Relaxed structures from a DFT study of B on C's site at the Si core of the basal 90° Shockley partial in SiC (P63mc)

They can include metastable forms and reference structures, such as a clean host or a free molecule. Learned potentials proposed many of the starting structures, and made any amorphous part.

The defect in the dipole's cell (BC447Si448, net moment 1 μB), relaxed in r2SCAN:
896
Lattice="19.5527 -20.1928 -1.5565 17.7566 20.1928 1.5522 0 0 12.3107" pbc="T T T"
Si 8.973 -2.384 -0.185
C 8.887 -5.5 -0.063
C 17.575 -17.964 -0.016
Si 19.367 -17.343 -0.011
C 19.454 -15.45 -0.012
Si 15.943 -14.786 -0.015
Si 21.242 -14.827 -0.012
C 15.973 -12.897 -0.013
C 21.282 -12.925 -0.014
Si 14.211 -12.261 -0.014
Si 19.512 -12.289 -0.013
Si 24.852 -12.316 -0.02
C 14.206 -10.391 -0.013
C 19.519 -10.398 -0.011
C 24.862 -10.407 -0.014
Si 12.43 -9.781 -0.016
Si 17.742 -9.764 -0.011
Si 23.08 -9.765 -0.011
Si 28.431 -9.766 -0.016
C 12.411 -7.909 -0.02
C 17.718 -7.872 -0.009
C 23.068 -7.858 -0.008
C 28.437 -7.838 -0.01
Si 8.881 -7.349 -0.036
Si 14.17 -7.277 -0.012
Si 19.487 -7.244 -0.007
Si 24.849 -7.217 -0.007
Si 30.225 -7.203 -0.015
C 14.129 -5.401 -0.007
C 19.434 -5.354 -0.004
C 24.815 -5.314 -0.002
C 30.245 -5.28 -0.016
Si 10.642 -4.883 -0.019
Si 5.405 -4.812 -0.022
Si 15.874 -4.746 -0.004
Si 21.199 -4.713 -0.004
Si 26.601 -4.657 0.009
Si 32.068 -4.686 -0.011
C 10.652 -3.053 -0.007
C 5.486 -2.926 -0.019
C 15.775 -2.856 0.005
C 21.089 -2.818 -0.002
C 26.53 -2.756 0.034
C 32.143 -2.781 -0.015
Si 13.99 -2.252 0.006
Si 3.785 -2.239 0.01
Si 19.272 -2.203 0.002
Si 24.67 -2.146 0.017
Si 30.351 -2.099 -0.018
C 13.79 -0.365 0.031
C 19.074 -0.317 0.008
C 24.414 -0.258 0.033
C 36.002 -0.303 -0.006
Si 22.591 0.346 0.024
C 4.05 -0.347 0.07
Si 5.929 0.242 0.122
Si 11.995 0.23 0.073
Si 9.407 0.205 1.203
C 8.069 -3.026 1.363
C 8.97 2.095 1.413
C 20.228 -17.982 1.531
C 22.118 -15.469 1.528
C 16.804 -15.43 1.524
Si 23.919 -14.856 1.521
Si 18.583 -14.808 1.525
C 13.33 -12.868 1.525
C 18.623 -12.913 1.526
C 23.952 -12.945 1.521
Si 16.858 -12.277 1.526
Si 22.177 -12.301 1.525
C 11.55 -10.4 1.524
C 16.859 -10.395 1.526
C 22.187 -10.402 1.527
C 27.538 -10.415 1.522
Si 9.773 -9.8 1.521
Si 15.085 -9.769 1.526
Si 20.406 -9.766 1.529
Si 25.757 -9.764 1.526
C 9.764 -7.937 1.51
C 15.062 -7.888 1.526
C 20.386 -7.867 1.531
C 25.755 -7.845 1.531
Si 11.528 -7.319 1.525
Si 16.823 -7.254 1.53
Si 22.162 -7.236 1.532
Si 27.541 -7.197 1.534
C 6.253 -5.455 1.515
C 11.507 -5.459 1.53
C 16.771 -5.37 1.534
C 22.113 -5.341 1.536
C 27.536 -5.28 1.543
Si 8.026 -4.875 1.457
Si 13.241 -4.783 1.531
Si 18.526 -4.728 1.536
Si 23.887 -4.695 1.537
Si 29.351 -4.637 1.531
C 2.882 -2.872 1.541
C 13.168 -2.893 1.544
C 18.415 -2.835 1.541
C 23.779 -2.798 1.542
C 29.383 -2.717 1.527
Si 6.369 -2.358 1.526
Si 11.396 -2.308 1.528
Si 16.614 -2.217 1.546
Si 21.948 -2.189 1.541
Si 33.1 -2.169 1.526
C 1.339 -0.318 1.55
C 21.728 -0.304 1.541
C 33.357 -0.277 1.508
Si 19.92 0.323 1.545
Si 35.157 0.338 1.528
Si 29.869 0.493 1.477
C 19.748 2.216 1.547
C 30.067 2.35 1.535
Si 5.181 2.794 1.544
Si 10.756 2.757 1.516
Si 16.164 2.82 1.549
Si 21.495 2.857 1.547
Si 31.86 2.917 1.532
C 5.248 4.694 1.535
C 10.691 4.658 1.532
C 16.075 4.711 1.545
C 21.41 4.742 1.547
C 31.924 4.798 1.536
Si 7.057 5.304 1.508
Si 12.473 5.315 1.541
Si 17.846 5.353 1.545
Si 23.163 5.392 1.549
Si 28.436 5.48 1.542
C 7.077 7.225 1.527
C 12.446 7.225 1.541
C 17.802 7.249 1.544
C 23.126 7.275 1.545
C 28.43 7.34 1.539
Si 10.655 7.852 1.538
Si 16.015 7.869 1.544
Si 21.347 7.883 1.544
Si 26.654 7.924 1.543
C 10.657 9.77 1.542
C 16.007 9.764 1.544
C 21.33 9.762 1.542
C 26.644 9.784 1.536
Si 14.228 10.403 1.544
Si 19.559 10.394 1.543
Si 24.867 10.386 1.538
C 14.247 12.31 1.547
C 19.57 12.285 1.544
C 24.864 12.253 1.534
Si 16.036 12.93 1.546
Si 21.345 12.898 1.541
C 16.088 14.825 1.549
C 21.385 14.78 1.542
Si 17.885 15.449 1.549
Si 27.508 -2.139 1.57
C 11.157 -0.419 1.594
C 16.401 -0.331 1.563
Si 3.148 0.3 1.567
Si 14.578 0.285 1.586
Si 25.301 0.442 1.556
C 3.351 2.192 1.55
C 14.391 2.178 1.552
C 25.008 2.3 1.559
Si 26.715 2.985 1.581
C 26.684 4.846 1.559
C 17.995 17.346 1.555
Si 16.245 17.995 1.552
B 27.501 -0.174 1.683
C 6.743 -0.523 1.758
C 8.276 -0.526 2.471
Si 8.806 -2.356 2.906
Si 8.881 -7.336 3.044
C 8.876 -5.476 3.019
Si 10.616 -4.827 3.05
C 30.731 -0.222 2.973
Si 32.521 0.372 3.03
Si 7.943 2.717 2.972
C 7.955 4.639 3.026
C 17.566 -17.963 3.059
Si 19.361 -17.343 3.066
C 19.45 -15.45 3.065
Si 15.95 -14.778 3.065
Si 21.239 -14.826 3.065
C 15.978 -12.893 3.065
C 21.28 -12.925 3.064
Si 14.211 -12.268 3.066
Si 19.51 -12.29 3.066
Si 24.854 -12.318 3.058
C 14.208 -10.397 3.066
C 19.518 -10.398 3.067
C 24.864 -10.408 3.064
Si 12.433 -9.786 3.063
Si 17.741 -9.766 3.067
Si 23.08 -9.766 3.067
Si 28.431 -9.766 3.064
C 12.418 -7.919 3.059
C 17.717 -7.874 3.069
C 23.068 -7.859 3.071
C 28.436 -7.838 3.073
Si 14.173 -7.278 3.063
Si 19.486 -7.245 3.071
Si 24.849 -7.218 3.071
Si 30.225 -7.202 3.072
C 14.132 -5.402 3.066
C 19.432 -5.355 3.075
C 24.814 -5.316 3.076
C 30.244 -5.279 3.077
Si 5.405 -4.818 3.064
Si 15.874 -4.744 3.073
Si 21.197 -4.715 3.075
Si 26.598 -4.653 3.086
Si 32.068 -4.687 3.07
C 5.492 -2.94 3.073
C 10.574 -2.933 3.058
C 15.772 -2.851 3.082
C 21.082 -2.822 3.078
C 26.524 -2.751 3.1
C 32.145 -2.785 3.07
Si 3.78 -2.249 3.08
Si 13.981 -2.245 3.088
Si 19.268 -2.202 3.08
Si 24.665 -2.154 3.073
Si 30.358 -2.097 3.053
C 3.969 -0.351 3.11
C 13.705 -0.364 3.143
C 19.062 -0.318 3.077
C 24.409 -0.268 3.052
C 35.996 -0.302 3.075
Si 5.763 0.239 3.146
Si 0.499 0.32 3.093
Si 17.259 0.31 3.089
Si 22.573 0.346 3.065
C 6.068 2.129 3.067
C 11.668 2.12 3.088
C 17.083 2.203 3.085
C 22.386 2.236 3.083
C 32.696 2.263 3.065
Si 2.485 2.828 3.092
Si 13.46 2.782 3.092
Si 18.84 2.84 3.082
Si 24.117 2.896 3.096
Si 34.478 2.873 3.071
Si 29.282 3.033 3.098
C 13.382 4.68 3.082
C 18.75 4.727 3.082
C 24.052 4.777 3.089
C 29.308 4.878 3.079
Si 9.761 5.277 3.066
Si 15.163 5.334 3.084
Si 20.511 5.369 3.082
Si 25.796 5.443 3.095
Si 31.077 5.453 3.078
C 9.759 7.205 3.075
C 15.125 7.238 3.083
C 20.468 7.258 3.081
C 25.775 7.312 3.084
Si 7.978 7.858 3.069
Si 13.335 7.86 3.082
Si 18.687 7.876 3.082
Si 23.999 7.902 3.081
Si 29.313 7.931 3.08
C 13.331 9.767 3.083
C 18.673 9.763 3.082
C 23.984 9.769 3.077
Si 11.551 10.419 3.081
Si 16.898 10.398 3.082
Si 22.211 10.389 3.08
C 11.563 12.345 3.084
C 16.916 12.297 3.084
C 22.215 12.27 3.079
Si 18.697 12.917 3.083
Si 23.988 12.87 3.073
Si 13.36 12.954 3.084
C 18.748 14.807 3.086
C 13.4 14.856 3.086
Si 20.534 15.427 3.084
Si 15.212 15.469 3.086
C 15.314 17.368 3.088
Si 18.904 17.978 3.094
Si 11.825 0.221 3.189
C 27.548 2.428 3.164
Si 27.816 0.603 3.488
Si 8.339 0.213 4.294
C 8.055 -3.005 4.496
Si 29.937 0.549 4.475
C 8.798 2.08 4.503
C 20.224 -17.98 4.604
Si 22.033 -17.362 4.609
C 22.117 -15.468 4.602
C 16.804 -15.433 4.603
Si 23.918 -14.854 4.596
Si 18.583 -14.81 4.605
C 13.324 -12.882 4.604
C 18.622 -12.914 4.605
C 23.952 -12.944 4.597
Si 16.857 -12.278 4.605
Si 22.177 -12.301 4.603
C 11.551 -10.401 4.601
C 16.859 -10.395 4.606
C 22.188 -10.401 4.606
C 27.537 -10.416 4.599
Si 9.773 -9.801 4.595
Si 15.085 -9.769 4.604
Si 20.407 -9.765 4.606
Si 25.758 -9.763 4.604
C 9.765 -7.939 4.582
C 15.061 -7.886 4.604
C 20.388 -7.865 4.609
C 25.756 -7.842 4.61
Si 11.527 -7.316 4.588
Si 16.823 -7.254 4.608
Si 22.164 -7.232 4.61
Si 27.54 -7.191 4.615
C 6.254 -5.461 4.596
C 11.506 -5.453 4.582
C 16.77 -5.369 4.612
C 22.117 -5.336 4.615
C 27.527 -5.264 4.628
Si 8.018 -4.866 4.556
Si 13.247 -4.794 4.605
Si 18.525 -4.727 4.614
Si 23.893 -4.686 4.616
Si 29.324 -4.606 4.607
C 2.884 -2.866 4.62
C 13.183 -2.914 4.616
C 18.414 -2.834 4.619
C 23.792 -2.786 4.621
C 29.316 -2.628 4.602
Si 11.415 -2.362 4.628
Si 6.373 -2.299 4.609
Si 16.615 -2.216 4.621
Si 21.946 -2.181 4.616
Si 33.104 -2.17 4.6
C 1.353 -0.318 4.641
C 16.415 -0.33 4.628
C 21.7 -0.299 4.594
C 33.328 -0.276 4.587
Si 14.603 0.288 4.643
Si 19.902 0.324 4.61
Si 35.14 0.339 4.607
Si 25.11 0.372 4.641
C 3.365 2.186 4.634
C 14.406 2.18 4.625
C 19.735 2.217 4.619
C 24.971 2.276 4.645
C 30.141 2.397 4.615
Si 10.687 2.683 4.6
Si 5.201 2.779 4.628
Si 16.171 2.823 4.624
Si 21.481 2.859 4.617
Si 31.89 2.943 4.613
C 10.658 4.618 4.611
C 5.255 4.683 4.615
C 16.079 4.713 4.621
C 21.405 4.745 4.619
C 31.941 4.815 4.615
C 26.664 4.852 4.648
Si 7.064 5.29 4.588
Si 12.456 5.294 4.618
Si 17.848 5.354 4.621
Si 23.153 5.405 4.618
Si 28.429 5.463 4.628
C 7.08 7.217 4.604
C 12.438 7.214 4.619
C 17.803 7.249 4.621
C 23.121 7.283 4.618
C 28.428 7.329 4.62
Si 10.653 7.852 4.615
Si 16.017 7.869 4.621
Si 21.344 7.886 4.62
Si 26.652 7.921 4.621
C 10.657 9.77 4.618
C 16.007 9.765 4.621
C 21.328 9.764 4.619
C 26.644 9.781 4.612
Si 14.228 10.405 4.62
Si 19.557 10.394 4.621
Si 24.868 10.387 4.615
C 14.247 12.313 4.622
C 19.569 12.285 4.622
C 24.865 12.257 4.611
Si 16.036 12.931 4.622
Si 21.343 12.897 4.619
C 16.087 14.826 4.624
C 21.384 14.779 4.621
Si 17.884 15.451 4.625
C 17.994 17.349 4.631
Si 16.242 17.996 4.628
Si 27.36 -2.071 4.662
C 6.592 -0.403 4.688
Si 3.175 0.296 4.667
Si 26.672 2.995 4.677
C 11.028 -0.532 4.838
C 26.872 -0.235 4.836
C 9.484 -0.553 5.514
Si 8.973 -2.384 5.971
C 17.575 -17.964 6.138
Si 19.367 -17.343 6.144
C 19.454 -15.451 6.143
Si 15.94 -14.791 6.141
Si 21.242 -14.827 6.143
C 15.971 -12.901 6.142
C 21.282 -12.925 6.142
Si 14.208 -12.268 6.141
Si 19.512 -12.289 6.143
Si 24.852 -12.316 6.136
C 14.205 -10.395 6.141
C 19.519 -10.398 6.144
C 24.863 -10.406 6.142
Si 12.43 -9.781 6.139
Si 17.742 -9.764 6.144
Si 23.081 -9.762 6.144
Si 28.432 -9.768 6.14
C 12.411 -7.909 6.135
C 17.718 -7.872 6.146
C 23.071 -7.852 6.148
C 28.439 -7.841 6.146
Si 8.881 -7.349 6.119
Si 14.171 -7.277 6.143
Si 19.487 -7.243 6.148
Si 24.854 -7.209 6.149
Si 30.229 -7.208 6.137
C 8.887 -5.5 6.092
C 14.129 -5.4 6.148
C 30.252 -5.29 6.132
Si 10.643 -4.883 6.137
Si 5.404 -4.812 6.133
Si 32.071 -4.688 6.141
C 10.652 -3.053 6.148
C 5.486 -2.926 6.136
C 32.151 -2.783 6.135
Si 30.363 -2.107 6.121
C 24.229 -0.271 6.138
C 35.991 -0.302 6.144
C 30.642 -0.214 6.068
Si 22.49 0.345 6.148
Si 32.486 0.375 6.117
C 11.695 2.121 6.144
C 32.697 2.26 6.149
Si 7.954 2.721 6.091
C 7.959 4.642 6.126
Si 9.761 5.28 6.145
Si 7.978 7.858 6.146
C 19.433 -5.353 6.153
C 24.823 -5.298 6.158
Si 15.874 -4.745 6.152
Si 21.197 -4.711 6.153
Si 26.611 -4.63 6.184
C 15.777 -2.854 6.161
C 21.082 -2.815 6.156
C 26.555 -2.697 6.24
Si 13.991 -2.252 6.162
Si 3.784 -2.239 6.165
Si 19.267 -2.199 6.159
Si 24.636 -2.128 6.181
C 13.792 -0.364 6.187
C 4.05 -0.347 6.226
C 19.063 -0.313 6.162
Si 11.996 0.23 6.229
Si 0.487 0.322 6.164
Si 17.25 0.311 6.172
C 6.098 2.138 6.184
C 17.078 2.203 6.166
C 22.353 2.242 6.158
C 27.516 2.362 6.218
Si 13.473 2.794 6.156
Si 18.837 2.838 6.162
Si 24.07 2.933 6.157
Si 34.479 2.87 6.154
Si 29.269 2.955 6.169
C 13.388 4.687 6.157
C 18.75 4.726 6.161
C 24.033 4.803 6.157
C 29.295 4.829 6.163
Si 15.167 5.337 6.159
Si 20.51 5.369 6.161
Si 31.065 5.433 6.156
Si 25.782 5.457 6.173
C 9.76 7.207 6.152
C 15.127 7.239 6.159
C 20.468 7.259 6.16
C 25.77 7.321 6.162
Si 13.336 7.859 6.156
Si 18.687 7.876 6.16
Si 23.994 7.905 6.159
Si 29.312 7.93 6.156
C 13.333 9.765 6.158
C 18.672 9.763 6.16
C 23.982 9.772 6.155
Si 11.553 10.414 6.157
Si 16.898 10.398 6.16
Si 22.21 10.39 6.158
C 11.568 12.334 6.159
C 16.915 12.298 6.161
C 22.214 12.27 6.157
Si 18.696 12.918 6.161
Si 23.988 12.867 6.152
Si 13.362 12.951 6.161
C 18.747 14.809 6.163
C 13.405 14.853 6.162
Si 20.534 15.43 6.162
Si 15.213 15.469 6.163
C 15.316 17.369 6.164
Si 18.905 17.979 6.173
Si 5.929 0.242 6.278
Si 27.16 0.545 6.523
Si 9.408 0.205 7.358
C 8.069 -3.026 7.518
Si 8.026 -4.875 7.612
Si 25.079 0.535 7.585
C 8.971 2.095 7.569
C 20.228 -17.982 7.686
C 22.118 -15.469 7.683
C 16.807 -15.43 7.679
Si 23.919 -14.855 7.677
Si 18.585 -14.808 7.68
C 13.328 -12.873 7.68
C 18.623 -12.912 7.681
C 23.952 -12.945 7.676
Si 16.858 -12.278 7.68
Si 22.177 -12.3 7.681
C 11.55 -10.399 7.678
C 16.86 -10.395 7.681
C 22.188 -10.4 7.683
C 27.538 -10.416 7.677
Si 9.773 -9.799 7.676
Si 15.085 -9.769 7.68
Si 20.407 -9.765 7.684
Si 25.758 -9.762 7.681
C 9.764 -7.936 7.665
C 15.062 -7.887 7.68
C 20.388 -7.865 7.687
C 25.759 -7.841 7.686
Si 11.529 -7.319 7.68
Si 16.823 -7.253 7.685
Si 22.164 -7.231 7.688
Si 27.546 -7.197 7.688
C 6.253 -5.455 7.67
C 11.508 -5.459 7.685
C 16.772 -5.368 7.69
C 22.114 -5.336 7.692
C 27.552 -5.278 7.697
Si 13.241 -4.783 7.686
Si 18.526 -4.725 7.692
Si 23.887 -4.684 7.695
Si 29.378 -4.659 7.686
C 2.881 -2.871 7.696
C 13.168 -2.893 7.7
C 18.415 -2.832 7.699
C 23.771 -2.79 7.703
C 29.448 -2.761 7.685
Si 6.369 -2.358 7.681
Si 11.396 -2.308 7.683
Si 16.614 -2.215 7.703
Si 21.938 -2.179 7.699
Si 33.103 -2.171 7.681
Si 27.654 -2.103 7.742
C 11.158 -0.419 7.75
C 1.335 -0.318 7.703
C 16.405 -0.329 7.723
C 21.694 -0.296 7.704
C 33.34 -0.277 7.657
Si 3.146 0.3 7.721
Si 14.58 0.286 7.744
Si 19.902 0.326 7.707
Si 35.147 0.338 7.679
Si 29.935 0.397 7.671
C 3.35 2.192 7.705
C 14.392 2.178 7.709
C 19.734 2.218 7.704
C 30.088 2.292 7.702
C 24.913 2.39 7.708
Si 5.18 2.793 7.699
Si 10.757 2.757 7.672
Si 16.165 2.82 7.706
Si 21.477 2.862 7.702
Si 31.86 2.899 7.693
Si 26.66 3.009 7.736
C 5.248 4.693 7.69
C 10.691 4.659 7.687
C 16.076 4.711 7.701
C 21.403 4.746 7.702
C 31.923 4.785 7.693
C 26.666 4.863 7.716
Si 7.056 5.304 7.664
Si 12.474 5.314 7.696
Si 17.847 5.352 7.701
Si 23.151 5.405 7.704
Si 28.428 5.47 7.695
C 7.077 7.225 7.682
C 12.446 7.225 7.697
C 17.803 7.248 7.7
C 23.121 7.284 7.7
C 28.427 7.334 7.693
Si 10.656 7.851 7.693
Si 16.016 7.869 7.699
Si 21.344 7.886 7.699
Si 26.652 7.927 7.697
C 10.658 9.769 7.696
C 16.007 9.764 7.699
C 21.328 9.764 7.697
C 26.644 9.786 7.69
Si 14.228 10.403 7.698
Si 19.557 10.395 7.698
Si 24.866 10.386 7.693
C 14.246 12.311 7.7
C 19.569 12.286 7.699
C 24.864 12.253 7.689
Si 16.035 12.931 7.7
Si 21.344 12.899 7.697
C 16.087 14.826 7.702
C 21.385 14.781 7.698
Si 17.883 15.45 7.703
C 17.993 17.347 7.708
Si 16.241 17.995 7.704
C 28.172 -0.249 7.833
C 6.743 -0.523 7.913
C 8.276 -0.526 8.626
Si 8.806 -2.356 9.061
Si 7.943 2.717 9.127
C 17.571 -17.963 9.219
Si 19.364 -17.342 9.223
C 19.451 -15.449 9.22
Si 15.953 -14.775 9.218
Si 21.24 -14.826 9.22
C 15.979 -12.891 9.22
C 21.281 -12.924 9.219
Si 14.213 -12.265 9.218
Si 19.511 -12.289 9.22
Si 24.854 -12.318 9.213
C 14.208 -10.394 9.219
C 19.518 -10.397 9.222
C 24.864 -10.407 9.219
Si 12.433 -9.785 9.217
Si 17.741 -9.765 9.221
Si 23.082 -9.763 9.222
Si 28.432 -9.768 9.218
C 12.418 -7.919 9.214
C 17.718 -7.873 9.224
C 23.072 -7.852 9.225
C 28.44 -7.842 9.226
Si 8.88 -7.336 9.199
Si 14.173 -7.278 9.218
Si 19.487 -7.243 9.226
Si 24.855 -7.209 9.226
Si 30.23 -7.209 9.23
C 8.876 -5.476 9.175
C 14.132 -5.402 9.221
C 19.433 -5.353 9.23
C 24.826 -5.299 9.228
C 30.255 -5.291 9.238
Si 5.405 -4.817 9.219
Si 10.616 -4.827 9.205
Si 15.874 -4.744 9.229
Si 21.198 -4.711 9.232
Si 32.078 -4.695 9.228
Si 26.616 -4.635 9.222
C 5.491 -2.94 9.228
C 10.573 -2.933 9.213
C 15.772 -2.851 9.238
C 21.083 -2.817 9.24
C 32.169 -2.798 9.233
C 26.566 -2.704 9.213
Si 3.779 -2.249 9.235
Si 13.981 -2.245 9.244
Si 19.27 -2.201 9.241
Si 24.679 -2.125 9.207
Si 30.399 -2.106 9.227
C 19.071 -0.315 9.25
C 35.991 -0.301 9.228
C 24.402 -0.241 9.18
C 30.787 -0.239 9.195
Si 0.496 0.32 9.247
Si 22.568 0.354 9.22
Si 32.541 0.365 9.216
C 6.067 2.129 9.222
C 11.668 2.12 9.243
C 17.084 2.203 9.245
C 22.365 2.243 9.243
C 32.71 2.259 9.227
Si 2.485 2.828 9.247
Si 13.461 2.782 9.248
Si 18.841 2.84 9.244
Si 34.484 2.872 9.228
Si 29.284 3.007 9.232
C 7.955 4.639 9.181
C 13.383 4.68 9.238
C 18.752 4.727 9.242
C 29.303 4.862 9.228
Si 9.761 5.277 9.221
Si 15.164 5.334 9.24
Si 20.511 5.369 9.243
Si 31.074 5.446 9.231
Si 25.782 5.465 9.247
C 9.759 7.205 9.23
C 15.125 7.238 9.238
C 20.469 7.259 9.24
C 25.77 7.327 9.237
Si 7.978 7.857 9.225
Si 13.336 7.859 9.237
Si 18.687 7.876 9.239
Si 23.994 7.907 9.239
Si 29.313 7.932 9.231
C 13.332 9.766 9.238
C 18.672 9.763 9.237
C 23.981 9.773 9.234
Si 11.552 10.417 9.236
Si 16.898 10.399 9.238
Si 22.209 10.391 9.236
C 11.565 12.342 9.239
C 16.915 12.298 9.239
C 22.214 12.271 9.235
Si 18.696 12.918 9.239
Si 23.987 12.87 9.228
Si 13.361 12.952 9.238
C 18.747 14.808 9.241
C 13.403 14.853 9.239
Si 20.533 15.427 9.239
Si 15.213 15.468 9.241
C 15.316 17.368 9.242
Si 18.902 17.979 9.248
C 3.967 -0.351 9.264
C 13.706 -0.364 9.299
Si 5.763 0.239 9.301
Si 11.825 0.221 9.345
Si 17.264 0.311 9.254
C 27.53 2.394 9.267
Si 24.077 2.932 9.256
C 24.037 4.804 9.253
Si 27.863 0.571 9.48
Si 8.338 0.213 10.449
C 9.764 -7.938 10.738
Si 11.527 -7.316 10.744
C 11.506 -5.453 10.738
Si 8.018 -4.865 10.711
C 8.055 -3.005 10.651
Si 29.921 0.564 10.686
C 8.797 2.08 10.658
Si 7.064 5.29 10.743
C 20.227 -17.98 10.761
Si 22.035 -17.362 10.765
C 22.118 -15.467 10.758
C 16.805 -15.43 10.758
Si 23.918 -14.854 10.752
Si 18.584 -14.809 10.76
C 13.33 -12.868 10.758
C 18.623 -12.913 10.76
C 23.952 -12.944 10.752
Si 16.858 -12.276 10.76
Si 22.177 -12.3 10.757
C 11.551 -10.398 10.756
C 16.859 -10.394 10.761
C 22.188 -10.401 10.759
C 27.538 -10.416 10.754
Si 9.773 -9.8 10.751
Si 15.085 -9.767 10.758
Si 20.407 -9.764 10.761
Si 25.758 -9.763 10.758
C 15.061 -7.885 10.759
C 20.389 -7.864 10.764
C 25.756 -7.842 10.764
Si 16.823 -7.254 10.763
Si 22.166 -7.23 10.765
Si 27.541 -7.193 10.763
C 6.254 -5.461 10.752
C 16.771 -5.369 10.767
C 22.121 -5.332 10.768
C 27.53 -5.266 10.769
Si 13.247 -4.794 10.76
Si 18.525 -4.727 10.77
Si 23.899 -4.68 10.768
Si 29.329 -4.609 10.763
C 2.884 -2.866 10.776
C 13.182 -2.914 10.771
C 18.414 -2.835 10.776
C 23.81 -2.772 10.766
C 29.325 -2.629 10.759
Si 11.415 -2.362 10.783
Si 6.373 -2.299 10.764
Si 16.615 -2.217 10.778
Si 21.962 -2.181 10.772
Si 33.113 -2.172 10.765
Si 27.375 -2.09 10.799
C 6.591 -0.403 10.843
C 1.353 -0.318 10.795
C 16.415 -0.331 10.787
C 21.759 -0.295 10.78
C 33.352 -0.279 10.763
C 26.889 -0.25 10.802
Si 3.174 0.296 10.821
Si 14.604 0.287 10.8
Si 19.93 0.325 10.783
Si 35.151 0.338 10.771
Si 25.155 0.391 10.761
C 3.365 2.186 10.789
C 14.407 2.18 10.782
C 19.744 2.216 10.785
C 24.979 2.286 10.775
C 30.147 2.415 10.764
Si 10.687 2.684 10.755
Si 5.201 2.779 10.783
Si 16.172 2.823 10.781
Si 21.489 2.856 10.787
Si 31.896 2.946 10.764
Si 26.671 3.018 10.781
C 10.658 4.618 10.766
C 5.255 4.683 10.77
C 16.08 4.713 10.778
C 21.408 4.743 10.784
C 31.946 4.82 10.769
C 26.666 4.867 10.778
Si 12.456 5.294 10.773
Si 17.849 5.354 10.779
Si 23.156 5.405 10.79
Si 28.431 5.475 10.77
C 7.08 7.217 10.76
C 12.438 7.214 10.774
C 17.803 7.249 10.777
C 23.122 7.284 10.782
C 28.429 7.337 10.77
Si 10.654 7.852 10.77
Si 16.017 7.869 10.776
Si 21.345 7.886 10.779
Si 26.652 7.925 10.775
C 10.658 9.769 10.774
C 16.007 9.765 10.776
C 21.328 9.764 10.775
C 26.643 9.783 10.768
Si 14.229 10.404 10.776
Si 19.557 10.395 10.776
Si 24.867 10.388 10.771
C 14.246 12.312 10.778
C 19.568 12.285 10.777
C 24.865 12.258 10.766
Si 16.036 12.931 10.778
Si 21.343 12.898 10.775
C 16.087 14.826 10.78
C 21.384 14.779 10.776
Si 17.884 15.451 10.781
C 17.994 17.349 10.787
Si 16.242 17.995 10.784
C 11.027 -0.532 10.994
C 9.483 -0.553 11.669
Si 27.717 0.618 12.218
Si 7.954 2.721 12.246
C 30.672 -0.215 12.262
Si 0.493 0.321 12.322
Si 17.256 0.31 12.328
Si 32.505 0.373 12.29
C 6.098 2.138 12.339
C 11.694 2.121 12.299
C 17.082 2.202 12.323
C 22.392 2.236 12.325
C 32.697 2.263 12.306
C 27.535 2.449 12.304
Si 13.472 2.794 12.311
Si 18.842 2.837 12.322
Si 24.122 2.898 12.324
Si 34.48 2.872 12.31
Si 29.285 3.025 12.292
C 7.959 4.642 12.281
C 13.387 4.687 12.313
C 18.751 4.725 12.319
C 24.054 4.778 12.323
C 29.308 4.876 12.31
Si 9.761 5.28 12.3
Si 15.166 5.337 12.314
Si 20.512 5.367 12.32
Si 25.797 5.447 12.328
Si 31.077 5.453 12.307
C 9.76 7.207 12.308
C 15.126 7.239 12.314
C 20.468 7.257 12.317
C 25.775 7.315 12.318
Si 7.978 7.858 12.302
Si 13.336 7.859 12.312
Si 18.687 7.876 12.316
Si 23.999 7.903 12.317
Si 29.314 7.934 12.31
C 13.333 9.765 12.314
C 18.673 9.763 12.316
C 23.984 9.77 12.311
Si 11.553 10.414 12.315
Si 16.898 10.398 12.316
Si 22.211 10.389 12.313
C 11.569 12.333 12.32
C 16.915 12.298 12.317
C 22.215 12.269 12.312
Si 13.363 12.95 12.319
Si 18.696 12.918 12.316
Si 23.988 12.867 12.307
C 13.407 14.85 12.323
C 18.747 14.809 12.319
Si 20.534 15.429 12.318
Si 15.215 15.467 12.321
C 15.322 17.366 12.325
Si 18.905 17.979 12.329
